Relaxed structures: I4/mmm Na4OI2(001) on P42/mnm SnO2(110)

2 cells of Na4OI2(001) on 2 of SnO2(110), with [110] along [001]; the film is strained by +3.3% and −1.5% in the plane and −0.2% along its normal. The learned potential PET-MAD placed the film on the substrate, for up to three pairs of terminations. DFT then relaxed up to 6 Å on each side of the interface, with the rest of the substrate held and the rest of the film rigid, and the same atoms of each slab alone.

The interface (12 I, 24 Na, 54 O and 24 Sn atoms), relaxed in r2SCAN+rVV10:
114
Lattice="6.4097 0 0 0 6.7203 0 0 0 56" pbc="T T F"
O 3.204 0 6.981
O 6.409 0 6.981
Sn 1.602 6.716 8.146
Sn 4.807 6.716 8.146
O 1.602 2.111 8.154
O 4.807 2.111 8.154
O 1.602 4.6 8.151
O 4.806 4.6 8.151
Sn 3.204 3.356 8.416
Sn 6.409 3.356 8.416
O 0.001 6.716 9.594
O 3.206 6.716 9.594
O -0.001 3.359 10.409
O 3.204 3.359 10.409
Sn 0 6.718 11.64
Sn 3.205 6.718 11.64
O 1.603 1.313 11.687
O 4.807 1.313 11.687
Sn 1.602 3.358 11.729
Sn 4.807 3.358 11.729
O 1.602 5.403 11.688
O 4.807 5.403 11.688
O 0 3.36 12.986
O 3.205 3.36 12.986
O 0 0 13.734
O 3.205 0 13.734
Sn 1.602 0 15.04
Sn 4.807 0 15.04
O 1.602 2.054 15.04
O 4.807 2.054 15.04
Sn 0 3.36 15.04
Sn 3.205 3.36 15.04
O 1.602 4.666 15.04
O 4.807 4.666 15.04
O 0 0 16.346
O 3.205 0 16.346
O 0 3.36 17.094
O 3.205 3.36 17.094
Sn 0 0 18.4
Sn 3.205 0 18.4
O 1.602 1.306 18.4
O 4.807 1.306 18.4
Sn 1.602 3.36 18.4
Sn 4.807 3.36 18.4
O 1.602 5.414 18.4
O 4.807 5.414 18.4
O 0 3.36 19.706
O 3.205 3.36 19.706
O 0 0 20.454
O 3.205 0 20.454
Sn 1.611 0.004 21.729
Sn 4.799 0.004 21.729
O 1.605 2.05 21.734
O 4.804 2.05 21.734
Sn 0 3.353 21.781
Sn 3.205 3.358 21.786
O 1.602 4.675 21.778
O 4.808 4.675 21.778
O 0 0.028 23.02
O 3.205 0.05 23.072
O 0 3.269 23.827
O 3.205 3.312 23.833
Sn 0 6.666 24.999
Sn 3.205 0.004 25.111
O 1.615 5.429 25.102
O 4.794 5.429 25.102
Sn 1.599 3.339 25.222
Sn 4.811 3.339 25.221
O 1.558 1.235 25.296
O 4.852 1.235 25.296
O 3.205 3.176 26.434
O 0 3.642 26.414
I 3.205 5.818 28.142
Na 3.204 2.142 28.525
Na -0.001 4.849 28.495
I 0 1.553 28.656
Na 1.605 0.097 30.784
Na 4.804 0.097 30.785
O 6.409 5.071 30.818
O 3.204 1.853 30.852
Na 1.558 3.408 30.912
Na 4.849 3.409 30.912
Na 3.204 1.777 33.095
Na 6.409 5.137 33.095
I 0 1.777 33.236
I 3.204 5.138 33.236
I 3.204 1.778 36.309
I 6.409 5.138 36.309
Na 6.408 1.777 36.45
Na 3.204 5.137 36.45
Na 1.601 0.097 38.7
Na 4.806 0.098 38.701
O 6.409 1.777 38.701
Na 1.601 3.458 38.701
Na 4.806 3.457 38.7
O 3.204 5.138 38.701
Na 6.409 1.777 40.952
Na 3.204 5.137 40.952
I 3.204 1.777 41.092
I 0 5.138 41.092
I 6.409 1.778 44.166
I 3.204 5.138 44.166
Na 3.204 1.777 44.306
Na 6.408 5.137 44.306
Na 4.802 0.092 46.546
O 3.208 1.779 46.545
Na 1.597 3.452 46.546
O 0.004 5.139 46.545
Na 1.607 0.102 46.55
Na 4.812 3.462 46.55
Na 3.206 1.773 48.772
Na 0.001 5.133 48.772
I 0.001 1.778 48.958
I 3.206 5.138 48.958

The strained slab of I4/mmm Na4OI2(001) alone (12 I, 24 Na and 6 O atoms), relaxed in r2SCAN+rVV10:
42
Lattice="6.4097 0 0 0 6.7203 0 0 0 33.6" pbc="T T F"
I 0.001 1.786 6.542
I 3.206 5.146 6.542
Na 3.205 1.784 6.727
Na 0 5.144 6.727
Na 1.603 0.108 8.953
Na 4.805 0.106 8.954
O 3.206 1.788 8.956
Na 1.6 3.466 8.954
Na 4.808 3.469 8.953
O 0.001 5.148 8.956
Na 3.204 1.786 11.195
Na 6.409 5.146 11.195
I 0 1.787 11.336
I 3.205 5.147 11.336
I 3.204 1.788 14.409
I 0 5.148 14.409
Na 6.409 1.787 14.55
Na 3.204 5.147 14.55
Na 1.601 0.106 16.801
Na 4.806 0.108 16.801
O 0 1.787 16.801
Na 1.601 3.468 16.801
Na 4.806 3.466 16.801
O 3.204 5.147 16.801
Na 6.409 1.786 19.052
Na 3.204 5.146 19.052
I 3.205 1.787 19.192
I 0 5.147 19.192
I 0 1.788 22.266
I 3.204 5.148 22.266
Na 3.204 1.787 22.406
Na 6.409 5.147 22.406
Na 4.802 0.101 24.646
O 3.209 1.788 24.645
Na 1.597 3.462 24.646
O 0.004 5.148 24.645
Na 1.607 0.111 24.65
Na 4.812 3.471 24.65
Na 3.207 1.783 26.872
Na 0.002 5.143 26.872
I 0.001 1.787 27.058
I 3.206 5.147 27.058
